Relaxed structures: amorphous SiO2/HfO2 with an oxide layer of 50% Ac and 50% Tm

Each slab has the added oxide between SiO2 below and HfO2 above. Learned potentials melted, quenched and relaxed it. DFT then relaxed only its middle, for up to 12 steps.

A slab (Ac4Hf24O108Si24Tm4), relaxed in r2SCAN:
164
Lattice="10.5 0 0 0 10.5 0 0 0 30" pbc="T T F"
O 4.412 6.795 5.464
O 7.144 5.593 5.565
O 6.762 8.245 5.603
O 9.366 8.758 5.612
O 7.743 0.365 5.798
O 1.712 7.989 5.794
O 9.973 4.476 6.046
O 1.966 5.513 6
Si 6.051 6.814 5.979
Si 2.872 6.86 6.184
Si 7.913 9.271 6.192
O 7.751 3.126 6.343
Si 8.308 4.665 6.369
Si 0.274 8.526 6.432
O 5.55 1.588 6.473
Si 7.18 1.645 6.673
Si 0.908 4.649 6.905
O 0.64 10.018 6.923
O 3.124 0.401 7.024
O 1.903 3.441 7.428
Si 4.538 0.977 7.591
O 5.881 6.712 7.591
O 10.245 7.582 7.631
O 8.402 5.485 7.766
O 3.268 7.054 7.762
O 7.734 9.245 7.841
Si 1.796 0.036 7.894
O 4.245 4.676 7.966
O 7.498 1.3 8.251
O 0.429 5.288 8.338
Si 4.544 6.226 8.348
Si 3.195 3.532 8.44
Si 9.655 6.299 8.416
O 5.365 10.351 8.441
O 4.045 2.17 8.549
O 1.057 1.199 8.788
Si 6.973 10.341 8.8
O 2.264 9.379 8.939
O 8.889 7.096 9.686
O 2.846 4.061 9.902
O 4.585 6.374 9.931
O 7.462 9.718 10.187
Si 0.996 1.178 10.429
Si 2.423 9.047 10.538
Si 7.973 8.163 10.566
O 9.972 0.857 10.864
O 3.989 8.734 10.893
O 6.551 7.532 11.014
O 1.986 0.046 11.127
O 1.285 2.608 11.144
O 1.476 7.823 11.114
Si 4.923 7.383 11.151
Si 2.403 3.785 11.408
O 8.856 8.497 11.864
O 2.008 5.287 11.998
O 8.758 2.895 12.243
Si 9.534 1.527 12.277
Si 1.065 6.652 12.256
O 3.438 3.242 12.5
O 10.089 6.141 12.501
O 4.595 6.808 12.588
O 8.624 0.365 13.118
Si 8.816 9.227 13.282
O 0.241 1.535 13.399
Ac 8.296 4.769 13.633
O 1.758 7.23 13.665
Tm 3.645 5.37 13.823
Tm 2.582 1.59 13.922
O 10.297 9.009 13.963
O 7.664 8.769 14.306
O 2.469 9.764 14.255
Si 1.347 8.62 14.524
O 2.198 3.85 14.684
O 5.879 5.012 14.664
O 4.44 1.246 14.831
O 7.592 2.267 14.927
Hf 9.351 1.45 15.034
Ac 5.051 9.327 15.071
O 9.954 3.429 15.323
O 4.063 6.518 15.591
Si 1.092 3.364 15.718
O 1.318 1.75 15.816
O 8.865 5.782 15.855
Si 5.433 5.773 16.069
O 1.063 8.361 16.08
Tm 5.891 2.252 16.155
Ac 9.093 8.26 16.401
O 9.51 0.188 16.461
O 6.03 0.141 16.713
O 6.304 7.051 16.725
O 0.926 4.213 17.065
O 5.373 4.516 17.134
Hf 9.226 4.487 17.226
O 7.717 3.169 17.533
Ac 1.205 0.317 17.97
O 2.63 2.38 18.536
O 7.841 5.584 18.521
O 7.809 8.935 18.477
O 5.425 2.151 18.666
O 10.293 2.406 18.667
O 10.319 5.591 18.748
O 10.367 8.695 18.678
O 2.532 8.809 18.666
Tm 6.34 0.107 18.829
Hf 6.624 7.31 18.762
Hf 6.38 3.985 18.936
O 2.422 5.572 18.868
Hf 1.335 3.794 19.095
Hf 1.367 7.289 19.199
O 5.254 8.723 19.238
O 5.404 5.893 19.519
O 8.038 0.483 20.034
O 2.659 0.433 20.232
Hf 3.894 2.056 20.185
Hf 9.126 9.134 20.191
Hf 9.243 2.053 20.328
O 7.98 3.74 20.297
Hf 9.051 5.58 20.332
Hf 3.654 9.247 20.337
Hf 3.706 5.419 20.425
O 7.917 7.326 20.471
O 5.152 0.348 20.747
O 10.418 0.28 20.727
O 2.671 3.712 20.686
O 5.203 3.751 20.736
O 2.871 7.313 20.711
O 0.016 3.88 20.791
O 0.05 7.265 20.79
O 4.106 2.064 22.436
O 9.36 2.063 22.412
O 4.106 5.564 22.435
O 9.359 5.562 22.412
O 4.105 9.063 22.436
O 9.359 9.062 22.412
O 1.388 2.056 22.621
O 6.633 2.066 22.619
O 1.387 5.558 22.618
O 6.633 5.563 22.62
O 1.388 9.059 22.621
O 6.631 9.064 22.622
Hf 0.274 0.308 22.9
Hf 5.518 0.314 22.917
Hf 0.274 3.808 22.897
Hf 5.518 3.813 22.918
Hf 0.273 7.309 22.897
Hf 5.518 7.312 22.917
Hf 2.853 2.057 24.019
Hf 8.11 2.063 24
Hf 2.853 5.558 24.017
Hf 8.11 5.561 23.999
Hf 2.854 9.057 24.019
Hf 8.109 9.062 23.999
O 1.705 0.307 24.44
O 4.149 0.311 24.391
O 6.962 0.315 24.434
O 9.401 0.312 24.367
O 1.706 3.808 24.435
O 4.149 3.811 24.393
O 6.964 3.814 24.436
O 9.404 3.809 24.368
O 1.706 7.307 24.435
O 4.149 7.309 24.392
O 6.964 7.312 24.434
O 9.403 7.313 24.366

A slab (Ac4Hf24O108Si24Tm4), relaxed in r2SCAN:
164
Lattice="10.5 0 0 0 10.5 0 0 0 29" pbc="T T F"
O 4.008 6.889 5.066
O 0.987 2.714 5.204
O 1.86 5.415 5.193
O 1.375 8.033 5.25
O 0.278 0.039 5.397
O 5.607 4.732 5.437
O 6.736 7.254 5.451
O 9.162 8.438 5.604
Si 2.464 6.873 5.663
O 5.872 1.86 5.787
Si 0.933 4.253 5.826
Si 5.41 6.345 5.761
O 9.908 4.815 5.931
Si 0.179 8.973 5.903
O 6.916 9.828 6.05
Si 1.073 1.298 6.056
Si 7.649 8.38 6.242
O 2.594 0.757 6.277
Si 6.163 3.413 6.254
O 7.766 3.491 6.272
Si 6.219 0.589 6.784
Si 8.824 4.387 7.072
O 2.664 7.051 7.283
O 1.383 4.031 7.355
O 5.21 6.527 7.359
O 4.829 0.07 7.48
O 0.377 8.959 7.502
O 0.527 1.597 7.586
Si 3.307 0.58 7.732
O 5.564 3.476 7.755
O 8.032 5.595 7.752
O 7.292 1.156 7.897
O 7.77 8.082 7.852
Si 3.836 6.4 8.21
Si 0.557 3.048 8.334
O 9.531 3.603 8.312
O 3.46 4.846 8.333
O 3.392 2.081 8.355
Si 4.21 3.451 8.618
O 2.446 10.055 8.694
Si 8.125 6.816 8.752
Si 1.083 9.213 8.939
O 9.649 6.815 9.226
Si 7.36 1.327 9.501
O 4.276 7.045 9.635
O 1.367 7.867 9.818
O 0.972 2.96 9.876
O 8.868 1.217 10.048
O 7.077 6.566 9.962
O 0.301 10.119 10
O 6.434 0.152 10.104
O 6.733 2.673 10.099
O 4.42 3.547 10.25
Si 0.238 6.838 10.419
O 1.073 5.455 10.596
Si 5.585 7.03 10.634
Si 9.559 0.056 10.949
Si 0.42 3.989 11.102
O 8.43 9.376 11.114
O 9.358 4.175 11.242
O 5.831 8.503 11.193
Si 5.552 2.806 11.261
Si 6.838 9.739 11.382
O 9.859 7.132 11.732
O 5.47 5.984 11.792
Ac 2.263 1.219 11.948
O 4.724 1.615 11.921
Tm 7.621 5.165 11.909
O 10.18 0.543 12.34
O 1.322 3.483 12.319
O 6.295 3.664 12.392
Ac 3.079 5.349 12.72
O 6.775 10.351 12.846
O 3.263 9.97 13.051
Si 9.996 6.849 13.393
O 0.976 6.295 13.575
O 8.695 5.817 13.708
Tm 4.935 0.436 14.052
O 3.671 7.076 14.073
O 9.804 8.256 14.148
O 3.232 1.857 14.349
Ac 8.963 10.418 14.482
Ac 2.128 8.824 14.816
O 3.358 4.38 14.994
O 6.804 0.069 15.539
Si 2.871 2.905 15.521
Tm 7.74 5.042 15.668
O 6.654 3.249 15.8
O 4.283 9.873 15.762
O 1.274 2.946 15.899
Tm 3.944 6.205 15.895
O 6.135 6.305 15.88
O 0.438 10.327 15.92
O 2 6.993 16.564
O 3.681 2.593 16.932
Hf 5.831 9.853 17.023
O 9.725 4.932 17.367
O 7.27 8.24 17.444
Hf 5.726 3.193 17.508
O 9.536 1.481 17.573
O 4.619 8.05 17.562
Hf 0.403 3.09 17.657
O 7.156 4.926 17.736
O 4.603 5.021 17.708
O 10.164 8.346 17.835
Hf 0.491 10.349 17.849
O 5.395 1.169 17.863
Hf 0.68 6.481 17.924
Hf 6.105 6.665 18.002
O 2.35 9.743 18.241
O 1.646 4.553 18.325
O 1.564 1.642 18.508
Hf 3.556 1.289 18.861
O 7.384 10.188 18.919
O 7.192 2.95 19.07
Hf 8.528 8.451 19.09
Hf 8.373 1.364 19.235
Hf 8.537 4.864 19.202
Hf 3.44 8.373 19.175
Hf 3.325 5.01 19.255
O 2.144 6.811 19.298
O 7.448 6.698 19.503
O 4.247 3.105 19.565
O 9.802 3.203 19.607
O 9.91 6.455 19.629
O 9.858 10.189 19.645
O 4.68 6.612 19.692
O 4.463 10.096 19.678
O 3.403 1.368 21.307
O 8.653 1.371 21.295
O 3.402 4.867 21.307
O 8.656 4.873 21.292
O 3.399 8.375 21.307
O 8.653 8.382 21.293
O 0.684 1.372 21.498
O 5.931 1.369 21.501
O 0.685 4.87 21.494
O 5.931 4.872 21.493
O 0.682 8.374 21.5
O 5.928 8.372 21.494
Hf 4.817 3.12 21.787
Hf 10.07 3.12 21.777
Hf 4.816 6.621 21.787
Hf 10.072 6.622 21.776
Hf 4.814 10.121 21.79
Hf 10.068 10.124 21.78
Hf 2.154 1.369 22.893
Hf 7.408 1.37 22.883
Hf 2.153 4.867 22.891
Hf 7.407 4.872 22.877
Hf 2.152 8.371 22.893
Hf 7.406 8.373 22.879
O 8.701 3.123 23.248
O 8.704 6.624 23.245
O 1.006 3.121 23.314
O 3.451 3.117 23.263
O 6.261 3.125 23.308
O 1.009 6.619 23.308
O 3.451 6.62 23.263
O 6.262 6.623 23.307
O 1.007 10.122 23.314
O 3.45 10.12 23.268
O 6.26 10.119 23.312
O 8.702 10.124 23.256

A slab (Ac4Hf24O108Si24Tm4), relaxed in r2SCAN:
164
Lattice="10.5 0 0 0 10.5 0 0 0 29" pbc="T T F"
O 7.545 0.778 5.149
O 10.329 0.141 5.265
O 1.851 8.677 5.377
O 4.796 1.503 5.493
O 2.276 0.732 5.643
O 2.401 5.958 5.595
O 6.737 3.185 5.661
Si 8.825 0.057 5.877
Si 6.364 1.635 5.906
O 4.416 7.71 5.878
O 8.548 8.969 5.872
Si 2.773 7.508 6.03
Si 1.202 10.078 5.97
O 6.147 5.694 6.072
O 2.776 3.269 6.153
Si 3.366 1.736 6.26
O 0.393 4.509 6.609
Si 2.027 4.667 6.562
Si 6.69 4.343 6.773
O 9.346 6.672 6.813
Si 5.548 6.995 6.834
Si 8.456 7.984 7.138
O 8.212 4.478 7.316
O 6.854 7.806 7.346
O 8.913 0.657 7.409
Si 9.656 5.201 7.424
O 6.475 1.238 7.488
O 2.497 7.604 7.629
O 0.888 9.844 7.561
O 3.584 1.217 7.775
O 5.593 3.934 7.915
O 2.55 5.073 8.05
O 4.798 6.534 8.194
O 9.142 8.653 8.442
Si 7.773 1.135 8.471
Si 3.217 6.475 8.54
Si 0.05 9.358 8.863
O 10.115 5.268 8.972
O 7.566 2.588 9.208
Si 5.954 3.111 9.334
Si 3.591 1.065 9.386
O 7.641 0.095 9.701
O 5.017 1.804 9.748
O 1.058 8.482 9.72
O 10.187 0.096 9.868
O 3.411 9.921 9.901
O 2.337 1.822 9.977
O 3.154 7.108 10.04
Si 2.542 8.609 10.355
O 5.83 4.201 10.47
Si 10.021 5.295 10.601
Si 8.796 10.41 10.836
Tm 0.634 1.94 11.093
O 0.093 3.949 11.256
O 8.604 5.508 11.393
O 0.496 6.408 11.42
O 8.684 9.026 11.588
O 9.142 1.172 11.778
O 2.204 8.481 11.982
Tm 6.705 4.588 12.258
Si 1.379 7.193 12.552
O 1.604 1.482 12.853
O 6.771 2.617 12.935
O 4.279 1.411 12.96
O 6.493 10.457 13.035
O 5.01 5.463 13.218
O 2.432 6.156 13.238
Ac 7.346 8.236 13.319
Si 5.843 1.375 13.387
Tm 9.88 5.19 13.376
Si 2.901 2 13.608
O 2.946 3.663 13.598
Si 3.578 5.158 13.808
O 0.312 7.379 13.784
O 7.88 5.539 14.039
Ac 8.857 1.367 14.145
O 10.158 3.307 14.134
O 8.807 9.495 14.826
O 5.937 1.515 15.049
O 2.862 1.603 15.178
O 3.491 5.309 15.491
O 10.085 5.493 15.579
O 6.143 8.866 15.553
O 1.493 9.291 15.806
Ac 3.963 9.929 15.76
Hf 0.069 7.542 15.909
O 0.027 1.177 15.963
Ac 1.193 3.425 15.967
Hf 7.994 5.442 16.123
O 6.01 5.802 16.087
O 8.564 7.37 16.268
Hf 7.779 9.229 16.538
Si 4.641 5.289 16.68
Si 0.597 10.374 16.68
Hf 6.194 2.176 16.93
O 7.748 3.575 16.973
O 7.651 0.692 17.19
O 4.743 3.735 17.27
O 10.065 9.227 17.305
O 4.674 0.941 17.431
O 0.982 6.689 17.411
O 1.286 0.376 18.071
O 4.137 5.982 18.071
O 0.887 3.854 18.326
O 7.885 5.8 18.285
O 4.096 9.047 18.254
O 7.692 8.981 18.585
O 6.511 2.253 18.982
Hf 7.847 0.557 19.248
Hf 7.889 3.888 19.202
Hf 0.802 5.79 19.196
Hf 4.17 0.393 19.272
O 9.115 2.207 19.295
O 3.221 2.212 19.395
Hf 4.221 3.93 19.382
Hf 0.729 9.018 19.364
Hf 4.105 7.523 19.461
Tm 0.797 2.12 19.571
Hf 7.866 7.316 19.623
O 9.959 7.437 19.588
O 2.077 7.465 19.674
O 6.044 4.588 19.961
O 9.547 4.877 20.008
O 2.629 4.954 19.986
O 5.954 7.283 20.029
O 9.686 10.265 19.977
O 5.999 10.445 19.997
O 2.444 10.134 20.053
O 0.79 3.52 21.583
O 4.291 3.519 21.58
O 7.794 3.521 21.578
O 0.783 8.771 21.575
O 4.292 8.769 21.575
O 7.802 8.771 21.575
O 0.79 0.798 21.77
O 4.292 0.795 21.771
O 7.793 0.798 21.767
O 0.789 6.045 21.771
O 4.29 6.044 21.772
O 7.791 6.047 21.767
Hf 2.538 4.93 22.065
Hf 6.041 4.931 22.062
Hf 9.539 4.929 22.063
Hf 2.539 10.184 22.059
Hf 6.044 10.182 22.057
Hf 9.542 10.179 22.061
Hf 0.79 2.264 23.165
Hf 4.292 2.266 23.162
Hf 7.793 2.265 23.16
Hf 0.788 7.518 23.159
Hf 4.291 7.517 23.159
Hf 7.793 7.517 23.158
O 2.541 3.56 23.538
O 6.043 3.559 23.533
O 9.537 3.557 23.537
O 2.537 8.81 23.527
O 6.044 8.809 23.527
O 9.542 8.809 23.538
O 2.541 1.118 23.586
O 6.043 1.117 23.585
O 9.541 1.114 23.588
O 2.539 6.37 23.587
O 6.041 6.369 23.586
O 9.538 6.365 23.587

A slab (Ac4Hf24O108Si24Tm4), relaxed in r2SCAN:
164
Lattice="10.5 0 0 0 10.5 0 0 0 30" pbc="T T F"
O 3.939 5.173 5.478
O 6.318 6.711 5.455
O 8.316 8.392 5.634
O 1.421 1.264 5.709
O 9.181 1.003 5.776
O 1.202 4.577 5.774
O 3.978 0.631 5.91
O 5.67 9.144 5.942
O 0.269 9.429 5.91
O 8.992 4.563 5.972
O 10.44 6.802 5.982
O 6.534 1.057 6.134
Si 5.37 5.598 6.147
Si 6.825 8.054 6.217
Si 0.126 0.5 6.293
O 6.305 4.277 6.303
Si 9.786 8.22 6.34
Si 2.709 4.539 6.366
Si 10.389 5.257 6.455
Si 5.329 0.082 6.585
Si 2.78 1.459 6.578
O 3.137 3.019 6.663
Si 7.97 1.132 6.857
Si 7.769 4.099 6.962
O 8.038 2.604 7.492
O 4.993 6.322 7.548
O 2.613 5.385 7.75
O 7.034 8.044 7.846
O 0.086 0.824 7.905
O 9.595 8.329 7.956
O 8.042 10.459 7.969
O 2.591 0.856 8.079
O 10.423 5.112 8.089
O 5.168 0.045 8.208
O 7.86 4.992 8.312
Si 8.206 8.943 8.534
Si 3.793 6.082 8.591
Si 1.27 0.757 9.006
O 3.16 7.489 9.145
Si 9.235 4.966 9.181
O 1.485 9.686 9.471
Si 4.756 0.415 9.741
O 4.351 5.178 9.787
O 10.023 3.705 9.96
Si 2.643 8.724 10.079
O 8.068 9.193 10.149
O 3.906 1.755 10.159
O 0.947 1.567 10.293
O 3.967 9.649 10.388
O 6.18 0.623 10.473
O 8.86 5.874 10.451
Si 0.609 3.011 10.905
O 2.111 3.592 11.151
Si 7.425 10.351 11.161
Si 4.928 5.121 11.291
O 6.454 5.589 11.379
O 2.03 8.149 11.449
Si 3.43 2.615 11.479
O 8.515 0.999 11.569
O 8.008 3.591 11.714
Si 8.005 5.228 11.73
O 4.67 3.616 11.829
O 4.059 6.142 12.201
O 10.424 2.641 12.349
Si 8.778 2.366 12.43
O 6.856 9.678 12.503
O 3.116 1.684 12.75
O 8.598 5.851 13.042
Si 1.91 8.415 13.049
O 1.349 9.838 13.464
Si 4.332 6.843 13.625
O 3.535 8.304 13.562
O 1.117 7.125 13.673
Ac 8.211 8.048 13.816
Ac 4.911 0.083 13.949
O 8.464 2.294 13.987
O 5.831 6.972 14.124
Tm 1.42 1.38 14.229
Hf 1.648 5.507 14.766
O 3.59 5.975 14.823
O 1.327 3.58 14.918
O 9.146 10.21 14.908
O 3.075 0.687 15.36
O 5.755 9.043 15.687
O 6.427 1.112 15.778
Hf 8.396 1.354 15.754
O 8.892 7.64 15.99
Tm 5.386 6.932 16.385
O 0.584 1.037 16.474
O 1.106 5.854 16.562
Tm 10.003 9.341 16.687
O 6.825 5.362 16.935
O 1.622 8.9 17.1
Hf 2.428 0.271 17.196
O 8.496 2.765 17.216
Hf 6.232 10.134 17.268
O 8.285 0.006 17.518
Ac 0.798 3.504 17.614
O 3.756 6.98 17.625
Tm 8.374 6.618 17.707
Hf 6.666 3.566 17.902
O 4.335 10.335 17.863
O 2.912 2.146 18.072
Hf 1.937 7.051 18.073
O 6.384 8.136 18.105
O 4.863 4.281 18.366
O 9.596 5.072 18.527
O 9.904 8.041 18.472
O 6.088 1.536 18.66
O 2.176 5.127 19.078
O 2.263 0.232 19.448
Hf 4.142 1.307 19.445
O 7.369 3.765 19.695
Hf 3.919 4.813 19.935
O 2.143 7.866 19.871
Ac 8.258 1.282 20.026
O 7.72 6.758 19.982
Hf 6.15 8.022 20.115
Hf 9.351 8.258 20.313
O 7.637 9.414 20.288
Hf 8.958 4.83 20.356
O 4.308 2.951 20.69
O 9.859 3.086 20.707
O 4.89 6.499 20.694
O 4.496 9.893 20.699
Hf 2.312 9.412 20.85
O 10.446 9.871 20.8
O 10.112 6.486 20.876
O 1.136 1.241 22.419
O 6.387 1.241 22.421
O 6.387 4.746 22.42
O 1.137 4.75 22.417
O 1.139 8.248 22.418
O 6.387 8.247 22.42
O 3.859 1.251 22.614
O 9.109 1.252 22.614
O 3.86 4.75 22.615
O 9.108 4.75 22.613
O 3.859 8.249 22.613
O 9.111 8.249 22.614
Hf 4.974 3.001 22.907
Hf 10.223 3.002 22.903
Hf 4.975 6.501 22.904
Hf 10.225 6.5 22.901
Hf 4.975 10 22.904
Hf 10.225 10 22.902
Hf 2.389 1.247 24.003
Hf 7.639 1.248 24.005
Hf 2.388 4.749 24.003
Hf 7.64 4.749 24.005
Hf 2.389 8.249 24.003
Hf 7.641 8.248 24.004
O 1.096 3.001 24.373
O 3.537 2.999 24.431
O 6.346 2.999 24.378
O 8.787 3.001 24.43
O 1.095 6.502 24.375
O 3.537 6.499 24.428
O 6.346 6.503 24.377
O 8.788 6.498 24.429
O 1.096 10 24.375
O 3.536 9.999 24.427
O 6.347 10.001 24.376
O 8.788 9.999 24.427

A slab (Ac4Hf24O108Si24Tm4), relaxed in r2SCAN:
164
Lattice="10.5 0 0 0 10.5 0 0 0 30" pbc="T T F"
O 1.486 5.811 5.448
O 1.448 0.438 5.742
O 2.027 2.975 5.704
O 0.643 8.482 5.804
O 9.312 0.175 6.123
O 3.98 1.221 6.119
O 10.128 4.132 6.201
Si 1.259 4.335 6.161
O 6.756 0.891 6.285
Si 2.407 1.551 6.438
Si 1.515 7.2 6.357
O 5.111 9.277 6.365
Si 0.287 9.986 6.364
O 3.102 7.544 6.571
Si 5.26 0.381 6.69
Si 8.188 0.898 7.097
Si 4.492 8.036 7.249
O 8.543 2.497 7.423
O 7.865 5.227 7.378
O 5.612 6.841 7.444
Si 9.067 4.085 7.456
O 1.867 4.511 7.664
O 0.76 6.857 7.763
O 0.387 9.993 7.987
O 2.063 1.444 8.068
Si 6.961 6.324 8.243
O 5.217 0.581 8.29
O 8.077 10.421 8.442
Si 0.943 5.465 8.584
O 10.018 4.666 8.707
O 7.754 7.709 8.676
O 4.125 8.691 8.706
Si 0.948 0.635 8.988
Si 7.75 9.172 9.391
Si 4.861 9.972 9.399
O 6.282 5.58 9.483
O 10.35 1.702 9.593
O 6.284 9.416 9.974
O 1.468 5.489 10.11
O 1.681 0.142 10.347
O 8.872 9.294 10.527
O 3.478 3.947 10.673
O 4.136 10.193 10.779
O 5.908 3.488 10.975
Si 6.182 5.107 10.992
Si 10.226 2.198 11.157
Si 2.017 4.423 11.203
Si 2.848 0.32 11.469
O 1.089 3.091 11.525
O 9.084 3.296 11.502
O 7.605 5.507 11.645
Si 4.472 3.079 11.651
O 3.517 1.781 11.756
O 5.082 5.883 11.936
O 9.948 0.803 12.008
Si 9.274 9.77 12.011
O 3.051 7.758 12.053
Si 8.745 4.62 12.412
O 10.029 5.657 12.52
O 10.301 8.575 12.452
O 2.498 5.18 12.571
Si 3.638 6.396 12.586
O 7.936 9.758 12.926
O 2.394 10.44 12.961
O 4.842 3.2 13.23
Si 10.183 7.139 13.282
O 7.969 4.167 13.757
Tm 2.569 8.582 14.005
O 3.982 6.774 14.157
O 8.857 7.218 14.165
O 0.939 7.256 14.294
Si 7.375 10.111 14.439
O 7.46 1.234 14.579
Ac 2.892 2.019 14.643
Hf 6.399 3.051 14.648
Ac 6.622 6.67 14.559
O 5.992 9.335 14.809
O 5.624 4.688 15.404
O 8.457 9.636 15.547
O 4.982 1.957 15.667
O 3.091 9.36 16.019
O 2.325 3.903 16.073
O 8.236 5.603 16.488
Ac 3.631 5.831 16.474
Ac 9.843 7.753 16.455
Tm 8.879 0.963 16.613
O 7.52 2.994 16.596
O 1.862 1.444 16.758
O 0.153 10.058 16.833
O 10.043 3.369 16.951
O 5.894 7.228 17.015
Tm 5.156 9.375 17.019
Si 8.618 4.132 17.079
O 1.448 6.888 17.194
O 6.827 0.411 17.504
Tm 5.512 2.381 17.686
Hf 1.947 10.121 17.662
Hf 1.67 3.142 17.803
O 3.974 0.29 18.17
O 5.473 4.538 18.354
O 3.572 2.786 18.526
Hf 6.899 6.217 18.472
O 8.405 7.672 18.554
O 3.506 8.094 18.564
O 8.299 4.548 18.67
O 2.577 5.036 18.685
O 9.039 0.994 18.775
Hf 1.832 6.973 19.112
O 0.645 8.666 19.234
O 1.569 0.903 19.414
O 6.036 9.122 19.402
Hf 7.176 0.236 19.47
O 0.411 3.26 19.595
O 5.765 1.578 19.783
Hf 4.122 4.618 19.942
Hf 3.701 1.154 20.023
O 5.618 6.374 19.997
O 0.237 6.205 20.06
Hf 9.493 7.96 20.207
Hf 10.232 1.437 20.257
Hf 9.511 4.588 20.328
Hf 4.572 8.114 20.302
O 3.187 6.435 20.724
O 8.62 9.821 20.728
O 8.705 2.761 20.828
O 8.347 6.286 20.786
O 3.427 9.782 20.804
O 3.304 2.973 20.867
O 4.506 1.084 22.415
O 9.753 1.093 22.403
O 4.51 4.586 22.413
O 9.755 4.591 22.407
O 4.51 8.079 22.418
O 9.757 8.088 22.407
O 1.979 1.079 22.599
O 7.225 1.094 22.607
O 1.979 4.579 22.601
O 7.228 4.596 22.612
O 1.984 8.078 22.606
O 7.228 8.091 22.61
Hf 3.096 2.831 22.892
Hf 8.341 2.843 22.892
Hf 3.098 6.327 22.896
Hf 8.343 6.342 22.896
Hf 3.096 9.83 22.897
Hf 8.341 9.843 22.89
Hf 0.506 1.081 23.987
Hf 5.757 1.089 24
Hf 0.507 4.579 23.99
Hf 5.757 4.589 24.003
Hf 0.508 8.079 23.991
Hf 5.759 8.086 24.005
O 1.655 2.828 24.414
O 4.463 2.838 24.369
O 6.906 2.84 24.422
O 9.713 2.839 24.363
O 1.652 6.326 24.415
O 4.46 6.33 24.378
O 6.905 6.343 24.428
O 9.711 6.337 24.369
O 1.651 9.829 24.414
O 4.46 9.836 24.376
O 6.903 9.84 24.42
O 9.71 9.843 24.361

A slab (Ac4Hf24O108Si24Tm4), relaxed in r2SCAN:
164
Lattice="10.5 0 0 0 10.5 0 0 0 30" pbc="T T F"
O 3.78 10.468 5.481
O 1.109 0.936 5.56
O 6.567 9.819 5.74
O 9.047 0.356 5.771
O 8.426 7.992 5.898
Si 2.573 0.771 6.241
Si 8.095 9.594 6.272
Si 10.237 1.318 6.395
O 10.096 2.97 6.405
O 6.473 6.124 6.397
Si 5.128 10.182 6.405
O 3.135 2.263 6.579
O 8.878 5.301 6.644
Si 7.968 6.648 6.754
O 5.051 3.951 6.925
O 5.435 1.147 7.087
O 4.681 8.892 7.291
Si 4.541 2.48 7.375
Si 9.962 4.317 7.367
Si 5.628 5.337 7.548
O 0.673 5.413 7.647
O 2.347 10.496 7.677
O 10.433 0.871 7.95
O 8.275 9.634 7.885
O 2.32 7.533 8.065
O 4.578 6.407 8.155
O 7.896 7.128 8.323
Si 3.906 7.888 8.304
Si 0.96 6.769 8.541
O 10.276 7.886 8.528
O 6.603 4.826 8.746
Si 1.273 0.52 8.781
O 9.624 3.639 8.814
Si 8.754 8.41 8.837
O 4.354 2.448 8.982
O 1.792 1.948 9.358
O 4.218 8.269 9.852
Si 3.095 2.637 9.987
O 1.058 10.04 10.023
O 1.119 6.218 10.075
Si 9.279 3.863 10.339
Si 6.868 5.316 10.297
O 2.709 4.154 10.418
O 8.491 8.764 10.367
O 8.484 5.278 10.528
O 6.274 6.777 10.641
O 8.309 2.639 10.767
Si 1.423 4.949 11.029
Si 4.924 7.54 11.135
O 0.162 3.916 11.155
O 3.557 1.832 11.293
O 6.336 4.222 11.424
Si 1.12 9.916 11.658
Si 8.931 8.953 11.916
Si 7.227 2.93 11.97
O 4.078 6.558 12.044
O 0.033 8.75 12.034
O 2.568 9.272 12.014
O 6.121 1.715 12.146
O 5.216 8.848 12.18
O 0.817 0.731 12.496
Si 4.55 1.874 12.539
O 8.494 10.424 12.457
O 1.598 5.387 12.574
O 8.128 8.01 12.95
Si 3.834 9.36 12.966
O 4.238 0.426 13.274
O 8.108 3.003 13.284
Tm 9.596 1.459 13.602
O 4.217 3.022 13.6
Tm 6.827 9.898 13.796
Si 0.896 5.407 14.079
Ac 3.961 5.588 14.16
O 9.825 5.278 14.342
O 3.671 8.681 14.406
Tm 8.111 6.737 14.653
O 1.531 6.776 14.673
O 1.729 4.228 14.861
O 6.435 5.35 14.95
O 8.066 0.683 15.054
O 6.601 8.29 15.142
O 0.454 1.61 15.273
Ac 2.878 1.723 15.344
O 5.436 0.399 15.594
O 8 3.397 16.157
Tm 4.894 8.858 16.211
Hf 6.811 1.643 16.273
Si 6.759 4.475 16.28
O 9.324 7.335 16.334
Ac 1.274 8.316 16.346
O 5.559 3.368 16.504
Ac 10.43 3.524 16.587
O 3.603 7.068 16.717
O 3.007 10.111 16.956
O 2.373 3.002 17.295
O 7.278 5.591 17.386
O 7.116 1.064 18.134
Hf 8.646 6.891 18.139
O 9.97 1.422 18.426
O 10.027 5.375 18.426
O 7.562 8.682 18.44
O 4.913 8.681 18.495
O 10.117 8.793 18.462
O 4.862 5.058 18.603
O 4.401 1.599 18.736
Hf 3.758 6.802 18.68
Hf 3.46 3.514 18.821
Hf 3.5 10.242 18.909
Hf 8.648 10.368 18.86
O 2.334 8.265 19.048
O 2.337 5.454 19.123
O 1.849 0.128 19.931
O 7.145 3.3 19.881
Hf 6.06 1.635 20.036
O 1.86 3.166 19.982
O 7.341 6.686 19.967
Hf 0.504 1.708 20.1
Hf 0.593 5.02 20.074
Hf 6.206 4.994 20.129
Hf 6.25 8.552 20.084
Hf 0.724 8.754 20.114
O 7.285 10.408 20.363
O 4.79 6.951 20.538
O 4.706 3.37 20.615
O 9.941 3.406 20.616
O 10.364 6.921 20.561
O 4.76 10.253 20.573
O 9.899 10.358 20.581
O 0.681 1.622 22.224
O 5.934 1.622 22.23
O 0.684 5.118 22.222
O 5.934 5.124 22.231
O 0.683 8.619 22.224
O 5.937 8.619 22.229
O 3.409 1.625 22.426
O 8.655 1.623 22.418
O 3.407 5.126 22.425
O 8.657 5.126 22.417
O 3.406 8.627 22.426
O 8.658 8.623 22.418
Hf 4.523 3.377 22.715
Hf 9.771 3.374 22.704
Hf 4.521 6.877 22.716
Hf 9.773 6.874 22.705
Hf 4.522 10.375 22.717
Hf 9.772 10.375 22.706
Hf 1.935 1.624 23.81
Hf 7.188 1.622 23.812
Hf 1.935 5.122 23.811
Hf 7.19 5.124 23.812
Hf 1.933 8.623 23.812
Hf 7.191 8.621 23.812
O 0.642 3.374 24.178
O 3.083 3.374 24.238
O 5.895 3.376 24.187
O 8.336 3.374 24.23
O 0.641 6.874 24.179
O 3.081 6.874 24.239
O 5.895 6.879 24.186
O 8.338 6.872 24.235
O 0.642 10.373 24.179
O 3.082 10.375 24.241
O 5.896 10.373 24.187
O 8.338 10.373 24.233
